Relaxed surfaces of LaSF (P63/mmc)

Miller indices refer to the conventional cell with roughly a = 4.3 Å, c = 17.6 Å. A slab's termination, or an adsorbate's site, needn't be the most stable one. Unless it was free, the lattice is the bulk crystal's, which may come from another functional.

A (10-10) slab (12 F, 12 La and 12 S atoms), relaxed in r2SCAN with the first 12 atoms held:
36
Lattice="4.3079 0 0 0 17.5473 0 0 0 28.0758" pbc="T T F"
F 2.154 4.387 12.794
S 2.154 10.25 12.794
La 2.154 13.16 12.794
S 2.154 16.071 12.794
La 0 0 14.038
F 0 4.387 14.038
La 0 8.774 14.038
F 0 13.16 14.038
S 2.154 1.476 15.281
La 2.154 4.387 15.281
S 2.154 7.297 15.281
F 2.154 13.16 15.281
F 2.154 13.16 7.939
S 0 10.253 9.107
La 0 13.16 9.086
S 0 16.068 9.107
F 2.154 4.387 10.332
La 2.154 8.967 10.3
La 2.154 17.354 10.3
F 2.154 13.16 10.404
S 0 1.455 11.495
S 0 7.319 11.495
La 0 4.387 11.58
F 0 13.16 11.573
F 0 4.387 16.503
La 0 13.16 16.496
S 0 10.228 16.581
S 0 16.093 16.581
F 2.154 4.387 17.672
F 2.154 13.16 17.744
La 2.154 0.193 17.776
La 2.154 8.581 17.776
S 0 1.48 18.969
La 0 4.387 18.99
S 0 7.294 18.969
F 2.154 4.387 20.137

A (10-11) slab (24 F, 24 La and 24 S atoms), relaxed in r2SCAN with the first 26 atoms held:
72
Lattice="8.6158 0 0 2.1539 17.9395 0 0 0 26.5875" pbc="T T F"
La 4.308 17.164 11.469
La 8.616 17.164 11.469
F 2.154 12.614 11.773
F 6.462 12.614 11.773
F 2.154 3.515 12.381
F 6.462 3.515 12.381
S 4.308 9.509 12.384
S 8.616 9.509 12.384
S 4.308 0.41 12.993
S 8.616 0.41 12.993
La 4.308 12.356 12.99
La 8.616 12.356 12.99
La 2.154 7.806 13.294
La 6.462 7.806 13.294
La 4.308 3.256 13.598
La 8.616 3.256 13.598
S 4.308 15.202 13.595
S 8.616 15.202 13.595
S 4.308 6.103 14.203
S 8.616 6.103 14.203
F 2.154 12.097 14.206
F 6.462 12.097 14.206
F 2.154 2.998 14.814
F 6.462 2.998 14.814
La 2.154 16.388 15.118
La 6.462 16.388 15.118
F 4.259 13.548 8.333
S 6.372 10.354 8.43
La 8.579 1.057 8.459
S 2.253 10.42 8.455
F 8.677 13.54 8.489
F 8.515 3.499 8.641
F 4.313 4.487 8.876
La 2.202 13.079 9.367
La 6.431 13.085 9.394
S 2.304 1.473 9.636
La 4.318 8.908 9.642
S 2.154 16.371 9.648
S 6.241 1.445 9.651
La 8.614 9.296 9.664
La 2.248 4.235 10.109
La 6.403 4.216 10.088
S 6.46 15.738 10.283
S 2.079 7.146 10.398
S 6.535 7.136 10.42
F 8.616 11.931 10.492
F 4.302 12.371 10.56
F 8.624 4.204 11.212
F 4.31 4.263 11.375
F 4.306 11.349 15.213
F 8.608 11.408 15.376
F 4.314 3.241 16.027
F 8.615 3.681 16.095
S 2.081 8.476 16.167
S 6.537 8.466 16.19
S 4.31 17.813 16.305
La 2.213 11.395 16.5
La 6.367 11.376 16.478
La 8.617 6.316 16.923
La 4.298 6.704 16.945
S 2.375 14.167 16.936
S 8.616 17.18 16.939
S 6.312 14.139 16.951
La 2.185 2.527 17.194
La 6.414 2.533 17.22
F 4.302 11.125 17.711
F 8.716 12.113 17.946
F 8.555 2.071 18.099
S 6.363 5.192 18.132
La 8.653 14.555 18.129
S 2.243 5.258 18.157
F 4.356 2.064 18.255

A (0001) slab (8 F, 8 La and 8 S atoms), relaxed in r2SCAN with the first 14 atoms held:
24
Lattice="4.3079 0 0 0 7.4615 0 0 0 33.1873" pbc="T T F"
La 0 0 12.207
La 2.154 3.731 12.207
S 2.154 1.244 13.683
S 0 4.974 13.683
F 0 0 16.594
La 2.154 1.244 16.594
F 0 2.487 16.594
F 2.154 3.731 16.594
La 0 4.974 16.594
F 2.154 6.218 16.594
S 2.154 1.244 19.504
S 0 4.974 19.504
La 0 0 20.98
La 2.154 3.731 20.98
F 2.154 2.88 7.525
F 0 0.44 7.966
La 2.154 1.117 8.612
S 0 2.404 10.62
S 2.154 6.303 10.73
S 0 2.572 22.457
S 2.154 6.135 22.567
La 0 4.847 24.575
F 2.154 4.171 25.221
F 0 6.611 25.662

A (20-21) slab (24 F, 24 La and 24 S atoms), relaxed in r2SCAN with the first 34 atoms held:
72
Lattice="4.3079 0 0 2.1539 35.2923 0 0 0 29.2442" pbc="T T F"
F 2.154 21.154 12.15
S 2.154 0.548 12.46
F 4.308 12.298 12.459
La 2.154 3.442 12.768
S 2.154 26.984 12.769
La 4.308 16.66 12.923
S 2.154 6.336 13.076
La 2.154 29.878 13.077
F 4.308 21.022 13.386
S 2.154 32.773 13.385
F 2.154 12.167 13.695
La 4.308 25.385 13.85
F 4.308 3.311 14.005
S 2.154 17.997 14.315
F 4.308 29.747 14.314
S 4.308 9.141 14.624
La 2.154 20.891 14.623
La 4.308 34.109 14.777
La 4.308 12.035 14.932
S 2.154 23.785 14.931
F 2.154 3.179 15.241
S 4.308 14.929 15.24
F 2.154 29.615 15.55
La 2.154 7.541 15.705
F 4.308 20.76 15.859
S 4.308 0.154 16.17
F 2.154 11.904 16.169
La 4.308 3.048 16.478
S 4.308 26.59 16.479
La 2.154 16.266 16.632
S 4.308 5.942 16.785
La 4.308 29.484 16.787
F 2.154 20.628 17.096
S 4.308 32.378 17.095
S 4.308 15.897 7.918
F 2.154 30.332 8.378
La 2.154 16.853 9.166
S 4.308 27.48 9.208
La 4.308 30.347 9.454
S 4.308 33.293 9.6
F 2.154 21.467 9.701
F 4.308 12.401 10.025
La 2.154 25.955 10.159
S 4.308 18.427 10.708
La 4.308 21.233 10.922
F 2.154 30.763 10.857
S 2.154 9.468 10.981
La 2.154 34.263 11.02
La 2.154 12.419 11.141
S 4.308 24.248 11.178
F 4.308 3.618 11.557
S 2.154 15.242 11.636
F 4.308 29.765 11.81
La 4.308 8.1 11.988
F 4.308 11.05 17.216
La 2.154 24.754 17.527
F 2.154 2.679 17.761
S 4.308 17.436 17.989
F 2.154 29.457 18.034
La 4.308 20.391 18.32
La 2.154 11.081 18.46
La 2.154 33.826 18.46
S 2.154 8.368 18.606
S 4.308 23.342 18.567
F 4.308 3.734 18.926
La 4.308 6.338 19.513
F 2.154 20.237 19.505
F 4.308 11.525 19.608
S 4.308 35.07 19.747
La 2.154 2.626 20.164
S 2.154 5.382 20.953
F 4.308 2.284 21.089
